Relaxed surfaces of TaV2ZnC2 (P63/mmc)

Miller indices refer to the conventional cell with roughly a = 3.0 Å, c = 17.9 Å. A slab's termination, or an adsorbate's site, needn't be the most stable one. Unless it was free, the lattice is the bulk crystal's, which may come from another functional.

A (0001) slab (8 C, 4 Ta, 8 V and 4 Zn atoms), relaxed in r2SCAN with the first 10 atoms held:
24
Lattice="3.0227 0 0 0 5.236 0 0 0 30.7141" pbc="T T F"
V 0 1.748 12.189
V 1.511 4.366 12.189
Zn 0 0.006 14.301
Zn 1.511 2.624 14.301
V 0 1.748 16.413
V 1.511 4.366 16.413
C 1.511 0.875 17.405
C 0 3.493 17.405
Ta 0 0 18.783
Ta 1.511 2.618 18.783
V 1.511 0.867 7.487
V 0 3.485 7.487
C 0 1.743 8.417
C 1.511 4.361 8.417
Ta 1.511 2.617 9.831
Ta 0 5.235 9.831
C 1.511 0.874 11.201
C 0 3.492 11.201
C 0 1.745 20.164
C 1.511 4.363 20.164
V 1.511 0.871 21.145
V 0 3.489 21.145
Zn 1.511 2.613 23.169
Zn 0 5.231 23.169

A (10-10) slab (16 C, 8 Ta, 16 V and 8 Zn atoms), relaxed in r2SCAN:
48
Lattice="3.0227 0 0 0 17.926 0 0 0 28.0028" pbc="T T F"
V 0 2.299 8.647
V 0 6.661 8.647
Zn 1.511 4.48 8.82
C 1.511 1.055 9.059
C 1.511 7.906 9.059
Ta 0 9.074 10.121
Ta 0 17.813 10.122
Zn 0 4.48 10.844
V 1.511 2.265 10.85
V 1.511 6.696 10.851
C 1.511 10.497 10.941
C 1.511 16.39 10.942
C 0 1.215 11.746
C 0 7.747 11.746
V 0 11.352 11.92
V 0 15.536 11.922
Ta 1.511 9.006 12.719
Ta 1.511 17.882 12.719
Zn 1.511 13.444 12.845
Zn 1.511 4.482 12.89
V 0 2.34 13.415
V 0 6.623 13.416
C 0 10.349 13.62
C 0 16.539 13.621
C 1.511 1.387 14.382
C 1.511 7.577 14.383
V 1.511 11.303 14.587
V 1.511 15.586 14.588
Zn 0 13.444 15.112
Zn 0 4.482 15.158
Ta 0 0.044 15.283
Ta 0 8.92 15.284
V 1.511 2.39 16.081
V 1.511 6.574 16.082
C 1.511 10.179 16.257
C 1.511 16.711 16.257
C 0 1.536 17.061
C 0 7.429 17.062
V 0 11.23 17.152
Zn 1.511 13.446 17.158
V 0 15.661 17.152
Ta 1.511 0.113 17.881
Ta 1.511 8.852 17.882
C 0 10.02 18.943
C 0 16.871 18.944
Zn 0 13.446 19.182
V 1.511 11.265 19.355
V 1.511 15.627 19.356
